Relaxed crystal structures

Sc2Mg2Hf (P63/mmc), relaxed in r2SCAN:
{"group": "P6_3/mmc", "cell": {"a": 3.252, "c": 25.888}, "sites": [["Hf", "2c", "1/3", "2/3", 0.25], ["Sc", "4f", "1/3", "2/3", 0.6536], ["Mg", "4f", "1/3", "2/3", 0.0507]]}

Sc3Hf2Sb3 (Cmcm), relaxed in r2SCAN:
{"group": "Cmcm", "cell": {"a": 4.209, "b": 43.909, "c": 4.213}, "sites": [["Hf", "4c", 0, 0.5251, 0.25], ["Hf", "4c", 0, 0.9739, 0.25], ["Sc", "4c", 0, 0.0877, 0.25], ["Sc", "4c", 0, 0.35, 0.25], ["Sc", "4c", 0, 0.218, 0.25], ["Sb", "4c", 0, 0.4217, 0.25], ["Sb", "4c", 0, 0.1514, 0.25], ["Sb", "4c", 0, 0.2841, 0.25]]}
